Relaxed structures from a DFT study of gaseous CoCl2(NMe3); name: dichloro(trimethylamine)cobalt

They can include metastable forms and fragments. An ion may have rearranged or come apart. Learned potentials proposed many of the starting structures.

The neutral form of CoCl2(NMe3) (3 C, 2 Cl, 1 Co, 9 H and 1 N atoms, quartet), relaxed in ωB97X-D3(BJ):
16
pbc="F F F"
Co 0.378 0.715 1.865
Cl 2.241 1.8 1.601
Cl -1.18 0.139 3.24
C -0.147 1.127 -0.944
N -0.026 -0.03 -0.035
C 1.113 -0.876 -0.441
C -1.274 -0.817 -0.045
H 0.78 1.715 -0.909
H -0.984 1.761 -0.619
H -0.334 0.789 -1.978
H 0.96 -1.268 -1.462
H 2.037 -0.283 -0.407
H 1.207 -1.722 0.255
H -1.476 -1.201 -1.061
H -2.11 -0.187 0.285
H -1.185 -1.658 0.655

The cation of CoCl2(NMe3) (3 C, 2 Cl, 1 Co, 9 H and 1 N atoms, charge +1, quintet), relaxed in ωB97X-D3(BJ):
16
pbc="F F F"
Co 0.857 2.706 -1.686
Cl -1.218 2.988 -1.793
Cl 2.382 1.438 -0.974
C -0.89 0.434 1.099
N -0.128 -0.518 0.326
C 0.971 -1.224 0.941
C -0.531 -0.838 -1.024
H -1.077 1.332 0.489
H -1.87 -0.019 1.338
H -0.36 0.683 2.026
H 1.726 -0.487 1.259
H 1.412 -1.937 0.235
H 0.597 -1.747 1.84
H -0.961 -1.857 -1.027
H 0.362 -0.841 -1.668
H -1.272 -0.114 -1.383

The anion of CoCl2(NMe3) (3 C, 2 Cl, 1 Co, 9 H and 1 N atoms, charge -1, triplet), relaxed in ωB97X-D3(BJ):
16
pbc="F F F"
Co 1.569 1.087 1.221
Cl 2.847 -0.6 1.96
Cl 0.728 3.145 0.801
C 0.164 -1.504 0.034
N -0.061 -0.068 -0.043
C -1.356 0.299 0.514
C 0.08 0.422 -1.407
H -0.586 -2.071 -0.563
H 1.175 -1.738 -0.328
H 0.119 -1.829 1.083
H -1.454 1.394 0.503
H -2.195 -0.16 -0.056
H -1.412 -0.038 1.56
H -0.676 -0.03 -2.089
H -0.027 1.516 -1.408
H 1.086 0.175 -1.781

The neutral form of CoCl(NMe3) (3 C, 1 Cl, 1 Co, 9 H and 1 N atoms, triplet), relaxed in ωB97X-D3(BJ):
15
pbc="F F F"
Co -1.627 1.268 -0.233
Cl -3.289 2.559 -0.471
C 1.196 0.835 0.088
N -0.039 0.031 -0.006
C 0.042 -0.873 -1.169
C -0.213 -0.76 1.229
H 2.077 0.177 0.212
H 1.131 1.516 0.947
H 1.319 1.432 -0.826
H 0.903 -1.561 -1.067
H -0.882 -1.462 -1.245
H 0.16 -0.284 -2.089
H 0.644 -1.445 1.374
H -1.138 -1.348 1.164
H -0.285 -0.086 2.093

The cation of CoCl(NMe3) (3 C, 1 Cl, 1 Co, 9 H and 1 N atoms, charge +1, quartet), relaxed in ωB97X-D3(BJ):
15
pbc="F F F"
Co 1.591 -1.204 0.4
Cl 3.221 -2.425 0.792
C -0.119 0.938 1.131
N 0.042 -0.033 0.013
C -1.179 -0.877 -0.115
C 0.302 0.69 -1.263
H -0.301 0.396 2.071
H -0.975 1.602 0.933
H 0.79 1.551 1.226
H -2.053 -0.244 -0.334
H -1.049 -1.599 -0.934
H -1.359 -1.416 0.827
H -0.548 1.35 -1.502
H 1.209 1.304 -1.165
H 0.43 -0.033 -2.082

The anion of CoCl(NMe3) (3 C, 1 Cl, 1 Co, 9 H and 1 N atoms, charge -1, quartet), relaxed in ωB97X-D3(BJ):
15
pbc="F F F"
Co -2.022 0.981 -0.775
Cl -2.07 2.469 0.977
C 0.918 0.98 -0.134
N -0.1 -0.065 -0.177
C 0.276 -1.125 -1.103
C -0.346 -0.599 1.159
H 1.898 0.582 0.212
H 0.579 1.78 0.538
H 1.042 1.407 -1.141
H 1.22 -1.627 -0.794
H -0.531 -1.872 -1.155
H 0.403 -0.704 -2.111
H 0.562 -1.086 1.579
H -1.159 -1.341 1.11
H -0.67 0.22 1.816
